Relaxed structures: Fd-3m TiW(111) [bcc (111)] on Fm-3m HfN(100)

3 cells of TiW(111) on 5 of HfN(100), with [10-1] along [001]; the film is strained by +0.7% and −3.1% in the plane and +1.4% along its normal. The learned potential PET-MAD placed the film on the substrate, for up to three pairs of terminations. DFT then relaxed up to 6 Å on each side of the interface, with the rest of the substrate held and the rest of the film rigid, and the same atoms of each slab alone.

The interface (30 Hf, 30 N, 24 Ti and 24 W atoms), relaxed in r2SCAN+rVV10:
108
Lattice="3.192 3.192 0 -9.5759 6.3839 0 0 0 40.32" pbc="T T F"
N -3.185 3.192 6.71
N 0.007 3.192 6.71
N -9.569 6.384 6.71
N -6.377 6.384 6.71
N -3.185 6.384 6.71
Hf -1.591 1.596 6.911
Hf -4.783 4.788 6.911
Hf -1.591 4.788 6.911
Hf -7.975 7.98 6.911
Hf -4.783 7.98 6.911
N -1.592 1.595 9.049
N -4.784 4.787 9.049
N -1.592 4.787 9.049
N -7.976 7.979 9.049
N -4.784 7.979 9.049
Hf -3.19 3.191 9.07
Hf 0.002 3.191 9.07
Hf -9.574 6.383 9.07
Hf -6.382 6.383 9.07
Hf -3.19 6.383 9.07
N 0 0 11.322
Hf -1.596 1.596 11.322
Hf 1.596 1.596 11.322
N -3.192 3.192 11.322
N 0 3.192 11.322
Hf -4.788 4.788 11.322
Hf -1.596 4.788 11.322
N -6.384 6.384 11.322
N -3.192 6.384 11.322
Hf -4.788 7.98 11.322
N -1.595 1.595 13.535
Hf -3.21 3.209 13.562
Hf 0 3.192 13.557
N -4.792 4.793 13.595
N -1.6 4.792 13.567
Hf -6.379 6.378 13.584
Hf -3.201 6.394 13.584
N -7.978 7.978 13.574
N -4.786 7.978 13.608
Hf -6.364 9.557 13.572
Hf -1.595 1.594 15.777
N 0.003 3.188 15.792
Hf -1.615 4.807 15.832
Hf -7.956 7.955 15.842
N -3.201 3.202 15.857
Hf -4.801 4.8 15.89
N -6.38 6.38 15.938
N -3.198 6.39 15.93
Hf -4.778 7.97 15.908
N -6.375 9.568 15.879
N -1.582 1.582 17.879
Hf 0.03 3.161 18.012
N -1.589 4.781 18.022
N -4.792 4.792 18.08
N -7.966 7.965 18.08
Hf -3.184 3.183 18.175
N -4.802 7.995 18.151
Hf -6.368 9.559 18.176
Hf -6.42 6.422 18.34
Hf -3.18 6.371 18.302
Ti -1.56 1.557 19.915
Ti -1.263 4.457 20.139
Ti -4.913 4.912 20.198
Ti 1.244 1.937 20.375
Ti -4.649 7.847 20.451
Ti -3.295 3.304 21.258
W -6.848 6.86 21.803
W -2.784 5.984 21.867
W -1.611 1.627 22.34
W -6.16 9.362 22.601
W -5.193 5.202 22.824
W -0.949 4.153 22.974
Ti 0.957 2.247 23.571
Ti -4.472 7.677 23.66
Ti -3.427 3.436 23.849
Ti -1.591 1.602 24.729
Ti -2.706 5.903 24.704
Ti -6.945 6.952 24.663
W -0.91 4.106 25.602
W -5.165 5.17 25.602
W -6.229 9.426 25.602
W 0.864 2.333 26.529
W -3.392 3.397 26.529
W -4.456 7.653 26.529
Ti -1.618 1.623 27.458
Ti -2.682 5.879 27.458
Ti -6.938 6.943 27.458
Ti -0.91 4.107 28.386
Ti -5.166 5.171 28.386
Ti -6.23 9.427 28.386
W 0.869 2.326 29.303
W -3.387 3.39 29.303
W -4.451 7.646 29.303
W -1.611 1.613 30.219
W -2.676 5.869 30.219
W -6.932 6.933 30.219
Ti -0.898 4.094 31.129
Ti -5.154 5.158 31.129
Ti -6.218 9.414 31.129
Ti 0.88 2.316 32.207
Ti -3.376 3.38 32.207
Ti -4.44 7.636 32.207
W -1.601 1.602 32.915
W -2.664 5.858 32.915
W -6.92 6.922 32.915
W -0.893 4.084 33.637
W -5.149 5.148 33.637
W -6.213 9.404 33.637

The strained slab of Fd-3m TiW(111) [bcc (111)] alone (24 Ti and 24 W atoms), relaxed in r2SCAN+rVV10:
48
Lattice="3.192 3.192 0 -9.5759 6.3839 0 0 0 26.88" pbc="T T F"
Ti -0.996 4.197 6.683
Ti -5.249 5.239 6.689
Ti -9.518 6.349 6.681
Ti 0.877 2.334 7.643
Ti -3.381 3.394 7.64
Ti -4.458 7.653 7.636
W -1.582 1.601 8.403
W -2.65 5.857 8.396
W -6.904 6.915 8.404
W -0.887 4.093 9.327
W -5.145 5.155 9.328
W -6.205 9.411 9.326
Ti 0.906 2.301 10.293
Ti -3.35 3.364 10.291
Ti -4.415 7.617 10.293
Ti -1.587 1.601 11.188
Ti -2.651 5.856 11.188
Ti -6.908 6.92 11.189
W -0.887 4.091 12.126
W -5.142 5.155 12.126
W -6.206 9.411 12.126
W 0.887 2.318 13.052
W -3.369 3.382 13.052
W -4.433 7.638 13.052
Ti -1.595 1.608 13.981
Ti -2.659 5.864 13.981
Ti -6.915 6.928 13.981
Ti -0.887 4.092 14.909
Ti -5.143 5.156 14.909
Ti -6.207 9.412 14.909
W 0.892 2.311 15.827
W -3.364 3.375 15.827
W -4.428 7.631 15.827
W -1.589 1.598 16.742
W -2.652 5.854 16.742
W -6.909 6.918 16.742
Ti -0.875 4.079 17.652
Ti -5.131 5.143 17.652
Ti -6.195 9.399 17.652
Ti 0.903 2.301 18.73
Ti -3.353 3.365 18.73
Ti -4.417 7.621 18.73
W -1.577 1.587 19.438
W -2.642 5.843 19.438
W -6.897 6.907 19.438
W -0.87 4.069 20.161
W -5.126 5.133 20.161
W -6.19 9.389 20.161

The interface (30 Hf, 30 N, 24 Ti and 24 W atoms), relaxed in r2SCAN+rVV10:
108
Lattice="3.192 3.192 0 -9.5759 6.3839 0 0 0 40.32" pbc="T T F"
N -3.185 3.192 6.593
N 0.007 3.192 6.593
N -9.569 6.384 6.593
N -6.377 6.384 6.593
N -3.185 6.384 6.593
Hf -1.591 1.596 6.794
Hf -4.783 4.788 6.794
Hf -1.591 4.788 6.794
Hf -7.975 7.98 6.794
Hf -4.783 7.98 6.794
N -1.592 1.595 8.932
N -4.784 4.787 8.932
N -1.592 4.787 8.932
N -7.976 7.979 8.932
N -4.784 7.979 8.932
Hf -3.19 3.191 8.953
Hf 0.002 3.191 8.953
Hf -9.574 6.383 8.953
Hf -6.382 6.383 8.953
Hf -3.19 6.383 8.953
N 0 0 11.205
Hf -1.596 1.596 11.205
Hf 1.596 1.596 11.205
N -3.192 3.192 11.205
N 0 3.192 11.205
Hf -4.788 4.788 11.205
Hf -1.596 4.788 11.205
N -6.384 6.384 11.205
N -3.192 6.384 11.205
Hf -4.788 7.98 11.205
N -1.593 1.595 13.436
N -7.978 7.978 13.44
Hf -6.374 9.565 13.444
Hf -3.2 3.199 13.463
Hf 0.01 3.185 13.454
N -4.792 4.791 13.465
N -1.597 4.789 13.461
Hf -6.386 6.384 13.468
Hf -3.196 6.388 13.466
N -4.788 7.977 13.486
Hf -1.565 1.565 15.707
N 0.008 3.184 15.714
Hf -4.795 4.794 15.747
Hf -1.596 4.787 15.739
Hf -7.965 7.965 15.71
N -6.371 9.563 15.745
N -3.192 3.191 15.752
N -6.383 6.382 15.79
N -3.201 6.393 15.792
Hf -4.809 8.001 15.784
N -1.541 1.541 17.837
N -4.818 4.816 17.924
N -1.598 4.789 17.913
N -7.953 7.953 17.878
Hf 0.086 3.108 17.982
Hf -3.216 3.215 18.042
N -4.82 8.012 18.023
Hf -3.192 6.383 18.136
Hf -6.454 6.453 18.107
Hf -6.343 9.535 18.564
Ti -1.693 1.695 19.827
Ti -1.35 4.538 20.007
Ti -5.038 5.039 19.975
W -4.641 7.832 20.337
W 0.626 2.57 20.931
W -3.547 3.541 21.121
W -7.095 7.094 21.269
W -2.982 6.176 21.726
Ti -0.017 0.013 22.052
W -1.907 1.905 22.156
Ti -5.493 5.492 22.605
Ti -1.195 4.379 22.844
Ti -4.766 7.956 23.476
Ti 0.692 2.493 23.558
Ti -3.712 3.709 23.752
W -7.171 7.165 24.45
W -1.874 1.874 24.643
W -2.985 6.173 24.561
W -0.113 0.112 25.454
W -1.177 4.368 25.454
W -5.433 5.432 25.454
Ti 0.597 2.594 26.383
Ti -3.659 3.658 26.383
Ti -4.723 7.914 26.383
Ti -1.886 1.885 27.312
Ti -2.95 6.141 27.312
Ti -7.206 7.205 27.312
W -0.113 0.112 28.24
W -1.177 4.368 28.24
W -5.433 5.432 28.24
W 0.6 2.59 29.155
W -3.656 3.654 29.155
W -4.72 7.91 29.155
Ti -1.879 1.878 30.067
Ti -2.943 6.134 30.067
Ti -7.199 7.198 30.067
Ti -0.099 0.099 31.019
Ti -1.163 4.355 31.019
Ti -5.418 5.419 31.019
W 0.617 2.572 32.01
W -3.639 3.636 32.01
W -4.703 7.892 32.01
W -1.851 1.847 32.721
W -2.915 6.103 32.721
W -7.171 7.167 32.721
Ti -0.075 0.074 33.734
Ti -1.139 4.33 33.734
Ti -5.395 5.394 33.734

The strained slab of Fd-3m TiW(111) [bcc (111)] alone (24 Ti and 24 W atoms), relaxed in r2SCAN+rVV10:
48
Lattice="3.192 3.192 0 -9.5759 6.3839 0 0 0 26.88" pbc="T T F"
Ti -0.089 0.111 6.551
Ti -1.156 4.365 6.551
Ti -5.41 5.431 6.551
W 0.623 2.585 7.574
W -3.634 3.649 7.574
W -4.697 7.906 7.574
W -1.842 1.853 8.274
W -2.906 6.109 8.274
W -7.161 7.173 8.274
Ti -0.068 0.076 9.248
Ti -1.132 4.331 9.248
Ti -5.388 5.396 9.248
Ti 0.642 2.557 10.199
Ti -3.614 3.621 10.2
Ti -4.678 7.877 10.199
W -1.83 1.839 11.128
W -2.894 6.095 11.128
W -7.15 7.159 11.128
W -0.056 0.064 12.049
W -1.12 4.32 12.049
W -5.376 5.384 12.049
Ti 0.653 2.546 12.978
Ti -3.602 3.61 12.978
Ti -4.666 7.866 12.978
Ti -1.83 1.838 13.907
Ti -2.894 6.094 13.907
Ti -7.15 7.158 13.907
W -0.056 0.064 14.835
W -1.12 4.32 14.835
W -5.376 5.384 14.835
W 0.656 2.542 15.75
W -3.6 3.606 15.75
W -4.664 7.862 15.75
Ti -1.823 1.83 16.662
Ti -2.887 6.086 16.662
Ti -7.143 7.15 16.662
Ti -0.042 0.052 17.614
Ti -1.106 4.308 17.614
Ti -5.362 5.371 17.614
W 0.673 2.524 18.605
W -3.583 3.588 18.605
W -4.647 7.844 18.605
W -1.795 1.799 19.316
W -2.859 6.055 19.316
W -7.115 7.119 19.316
Ti -0.019 0.027 20.329
Ti -1.083 4.283 20.329
Ti -5.339 5.347 20.329

The interface (30 Hf, 30 N, 24 Ti and 24 W atoms), relaxed in r2SCAN+rVV10:
108
Lattice="3.192 3.192 0 -9.5759 6.3839 0 0 0 40.32" pbc="T T F"
N -3.185 3.192 6.527
N 0.007 3.192 6.527
N -9.569 6.384 6.527
N -6.377 6.384 6.527
N -3.185 6.384 6.527
Hf -1.591 1.596 6.729
Hf -4.783 4.788 6.729
Hf -1.591 4.788 6.729
Hf -7.975 7.98 6.729
Hf -4.783 7.98 6.729
N -1.592 1.595 8.866
Hf -3.19 3.191 8.888
Hf 0.002 3.191 8.888
N -4.784 4.787 8.866
N -1.592 4.787 8.866
Hf -9.574 6.383 8.888
Hf -6.382 6.383 8.888
Hf -3.19 6.383 8.888
N -7.976 7.979 8.866
N -4.784 7.979 8.866
N 0 0 11.14
Hf -1.596 1.596 11.14
Hf 1.596 1.596 11.14
N -3.192 3.192 11.14
N 0 3.192 11.14
Hf -4.788 4.788 11.14
Hf -1.596 4.788 11.14
N -6.384 6.384 11.14
N -3.192 6.384 11.14
Hf -4.788 7.98 11.14
N -1.591 1.591 13.347
N -1.596 4.789 13.345
Hf -3.201 3.202 13.39
Hf 0.008 3.184 13.389
N -4.796 4.796 13.42
Hf -6.388 6.385 13.414
Hf -3.197 6.391 13.415
N -7.973 7.974 13.388
N -4.787 7.977 13.437
Hf -6.37 9.564 13.381
Hf -1.569 1.57 15.606
Hf -1.601 4.795 15.59
N -3.183 3.184 15.685
N 0.007 3.187 15.661
Hf -4.792 4.792 15.734
N -9.572 6.381 15.687
Hf -7.969 7.97 15.692
N -6.385 6.387 15.768
N -3.199 6.392 15.758
Hf -4.808 8.002 15.773
N -1.572 1.571 17.741
N -1.572 4.767 17.74
N 1.58 1.613 17.845
Hf -0.036 3.229 17.915
N -4.76 4.762 17.921
Hf -3.117 3.119 18.011
N -4.812 8.007 17.971
Hf -3.076 6.271 18.093
Hf -6.445 6.448 18.133
Hf -0.139 0.141 18.511
W -4.439 4.441 20.031
W -4.837 8.034 20.109
W 0.406 2.792 20.52
W -2.173 2.179 20.91
W -7.361 7.362 20.93
W -3.215 6.408 21.176
Ti -1.423 4.611 21.613
Ti -0.29 0.294 21.694
Ti -5.735 5.737 21.953
Ti -3.885 3.881 22.779
Ti 0.356 2.837 22.875
Ti -4.97 8.162 22.926
W -2.136 2.135 23.697
W -7.43 7.427 23.746
W -3.177 6.366 23.828
W -0.355 0.351 24.628
W -1.399 4.588 24.628
W -5.667 5.668 24.696
Ti 0.366 2.817 25.598
Ti -3.89 3.881 25.598
Ti -4.954 8.137 25.598
Ti -2.117 2.109 26.526
Ti -3.181 6.364 26.526
Ti -7.437 7.428 26.526
W -0.344 0.335 27.455
W -1.408 4.591 27.455
W -5.664 5.655 27.455
W 0.365 2.818 28.381
W -3.89 3.882 28.381
W -4.954 8.137 28.381
Ti -2.11 2.103 29.284
Ti -3.174 6.359 29.284
Ti -7.43 7.423 29.284
Ti -0.334 0.326 30.212
Ti -1.397 4.582 30.212
Ti -5.653 5.646 30.212
W 0.386 2.797 31.168
W -3.87 3.861 31.168
W -4.934 8.117 31.168
W -2.091 2.082 32.133
W -3.155 6.338 32.133
W -7.41 7.402 32.133
Ti -0.299 0.288 32.894
Ti -1.363 4.544 32.894
Ti -5.619 5.608 32.894
Ti 0.432 2.744 33.783
Ti -3.824 3.808 33.783
Ti -4.888 8.064 33.783

The strained slab of Fd-3m TiW(111) [bcc (111)] alone (24 Ti and 24 W atoms), relaxed in r2SCAN+rVV10:
48
Lattice="3.192 3.192 0 -9.5759 6.3839 0 0 0 26.88" pbc="T T F"
W 0.387 2.836 6.741
W -3.869 3.9 6.741
W -4.933 8.156 6.741
W -2.099 2.12 7.469
W -3.163 6.376 7.469
W -7.419 7.439 7.469
Ti -0.327 0.343 8.158
Ti -1.39 4.599 8.158
Ti -5.646 5.663 8.159
Ti 0.389 2.824 9.236
Ti -3.867 3.888 9.236
Ti -4.931 8.144 9.236
W -2.092 2.109 10.147
W -3.156 6.365 10.147
W -7.412 7.428 10.147
W -0.317 0.333 11.036
W -1.381 4.589 11.036
W -5.637 5.653 11.036
Ti 0.39 2.813 11.973
Ti -3.866 3.877 11.973
Ti -4.93 8.133 11.973
Ti -2.093 2.105 12.901
Ti -3.157 6.361 12.901
Ti -7.413 7.425 12.901
W -0.32 0.331 13.83
W -1.384 4.587 13.83
W -5.639 5.651 13.83
W 0.39 2.814 14.757
W -3.866 3.878 14.757
W -4.93 8.134 14.757
Ti -2.086 2.099 15.659
Ti -3.15 6.355 15.659
Ti -7.405 7.419 15.659
Ti -0.309 0.322 16.587
Ti -1.373 4.578 16.587
Ti -5.629 5.642 16.587
W 0.41 2.793 17.543
W -3.846 3.857 17.543
W -4.91 8.113 17.543
W -2.066 2.078 18.508
W -3.13 6.334 18.508
W -7.386 7.398 18.508
Ti -0.275 0.284 19.269
Ti -1.339 4.54 19.269
Ti -5.595 5.604 19.269
Ti 0.456 2.74 20.158
Ti -3.8 3.804 20.158
Ti -4.864 8.06 20.158
